Relaxed point defects in Cu2ZnGeTe2S2 (C2)

Each is one defect in a periodic cell, named by the atoms that it adds and removes. Nearby atoms may have rearranged, and its site needn't be the most stable one. Unless it was free, the lattice is the bulk crystal's, which may come from another functional.

Ga in place of one Ge atom (Cu24GaGe11S24Te24Zn12, charge -1), relaxed in r2SCAN:
96
Lattice="1.323 8.4731 10.165 -1.323 8.4731 -10.165 -12.5552 5.6487 -0.0433" pbc="T T T"
Te -3.321 9.849 -9.567
Te -9.604 12.664 -9.583
Cu -5.221 11.291 -8.619
Cu -11.493 14.13 -8.644
S -6.983 9.877 -8.27
S -13.249 12.706 -8.285
Ge -2.558 8.284 -7.634
Ge -8.842 11.096 -7.648
Cu -6.182 8.479 -6.654
Cu -12.466 11.298 -6.667
Te -1.798 9.844 -5.693
Te -8.074 12.662 -5.714
Zn -3.807 5.814 -5.096
Zn -10.078 8.635 -5.101
Zn -3.822 11.488 -5.128
Zn -10.086 14.273 -5.114
Te -5.81 9.838 -4.493
Te -12.095 12.656 -4.503
Te -5.815 15.495 -4.497
Te -12.11 18.315 -4.524
Cu -7.689 11.312 -3.553
Cu -7.696 16.96 -3.556
Cu -1.425 8.488 -3.534
Cu -1.427 14.145 -3.532
S -3.181 7.061 -3.181
S -9.443 9.892 -3.19
S -3.175 12.707 -3.176
S -9.454 15.538 -3.202
Ge -5.042 8.275 -2.557
Ge -11.315 11.096 -2.567
Ge -5.034 13.926 -2.573
Ge -11.32 16.755 -2.589
S -0.62 4.236 -1.917
S -6.901 7.058 -1.933
S -0.617 9.892 -1.922
S -6.902 12.727 -1.944
Cu -2.373 5.665 -1.561
Cu -8.66 8.477 -1.577
Cu -2.383 11.3 -1.565
Cu -8.667 14.13 -1.587
Te -4.247 4.191 -0.614
Te -10.544 7.012 -0.641
Te -4.273 9.847 -0.625
Te -10.543 12.669 -0.644
Te -4.269 15.488 -0.63
Te -10.548 18.31 -0.644
Zn -6.26 5.808 -0.015
Zn -0.035 8.621 0.008
Zn -12.528 8.67 -0.01
Zn -6.276 11.461 -0.034
Zn -0.001 14.284 0.001
Zn -6.287 17.101 -0.021
Te -1.99 7.007 0.595
Te -8.283 9.842 0.579
Te -2.009 12.659 0.603
Te -8.294 15.48 0.582
Cu -3.877 8.47 1.521
Cu -10.173 11.312 1.515
Cu -3.895 14.132 1.534
Cu -10.179 16.952 1.523
S -5.633 7.056 1.901
S -11.912 9.874 1.877
S -5.652 12.711 1.895
S -11.928 15.527 1.884
Ga -1.235 5.433 2.532
Ge -7.503 8.266 2.504
Ge -1.24 11.083 2.536
Ge -7.523 13.916 2.52
S -9.369 7.06 3.135
S -3.107 9.884 3.147
S -9.391 12.714 3.129
S -3.099 15.539 3.147
S -9.383 18.356 3.137
S -3.112 4.224 3.151
Cu -4.859 5.65 3.513
Cu -11.134 8.463 3.483
Cu -4.863 11.3 3.507
Cu -11.158 14.112 3.508
Te -6.754 9.84 4.444
Te -6.741 15.487 4.448
Te -0.487 7.006 4.474
Te -0.476 12.657 4.47
Zn -8.775 11.456 5.043
Zn -2.444 8.619 5.06
Te -4.488 12.66 5.674
Te -10.756 15.495 5.651
Cu -0.095 11.303 6.638
Cu -6.372 14.13 6.612
S -1.858 9.887 6.995
S -8.128 12.703 6.963
Ge -3.711 11.105 7.617
Ge -9.988 13.927 7.585
S -5.58 9.89 8.228
S 0.707 7.067 8.253
Cu -1.055 8.484 8.609
Cu -7.342 11.303 8.586

One Te vacancy (Cu16Ge8S16Te15Zn8), relaxed in HSE06:
63
Lattice="4.9591 0 -10.1978 4.9591 -11.3397 -10.1978 -12.6115 5.6699 -0.0655" pbc="T T T"
Te 1.608 -7.166 -19.822
Te 7.954 -10.09 -19.7
Cu 6.041 -8.582 -18.909
Cu -0.311 -5.7 -18.894
Ge -3.76 -5.685 -17.535
Te 3.124 -7.171 -15.974
Zn 1.13 -5.508 -15.342
Zn 7.061 -8.003 -15.158
Te -0.901 -7.146 -14.779
Te 5.461 -10.018 -14.734
Te 5.42 -4.331 -14.676
Te -0.957 -1.535 -14.707
Cu 3.536 -8.531 -13.796
Cu 3.521 -2.824 -13.774
Cu -2.793 0.051 -13.798
Cu -2.681 -5.923 -13.424
S 1.723 -4.254 -13.409
S -4.603 -1.35 -13.379
Ge -0.099 -3.045 -12.78
Ge 6.157 -5.81 -12.69
S 4.369 -7.098 -12.149
S -1.942 -4.236 -12.134
Cu 2.572 -5.682 -11.783
Cu -3.757 -2.829 -11.799
Te 0.673 -7.156 -10.855
Te -5.636 -4.316 -10.88
Te 0.692 -1.49 -10.868
Te -5.649 1.383 -10.847
Zn -1.318 0.157 -10.253
Zn 4.861 -8.43 -10.219
Zn -1.331 -5.535 -10.208
Zn -7.667 3.064 -10.23
Te 2.95 -4.329 -9.596
Te -3.349 -1.471 -9.624
Cu 1.061 -2.825 -8.658
Cu -5.289 -0.043 -8.686
S -7.108 -1.454 -8.351
S -0.75 -4.244 -8.29
S -0.755 1.409 -8.308
S -7.066 4.265 -8.343
Ge -2.569 -3.018 -7.698
Ge -8.881 -0.172 -7.716
Ge -2.591 2.612 -7.706
S 1.902 -7.102 -7.077
S -4.407 -4.252 -7.1
S 1.936 -1.41 -7.075
S -4.418 1.402 -7.074
Cu -5.935 -2.599 -6.812
Cu -6.218 2.822 -6.792
Cu 0.085 -5.692 -6.67
Cu 0.116 -0.06 -6.736
Te -1.833 -1.476 -5.757
Te -8.115 1.361 -5.794
Zn 2.434 -2.664 -5.2
Zn -3.877 0.124 -5.133
S -9.565 4.263 -3.287
S -3.268 1.431 -3.221
Ge -5.071 2.68 -2.604
Ge -11.359 5.498 -2.606
S -0.576 -1.389 -1.967
S -6.885 1.449 -1.982
Cu -2.376 0.039 -1.565
Cu -8.709 2.856 -1.644
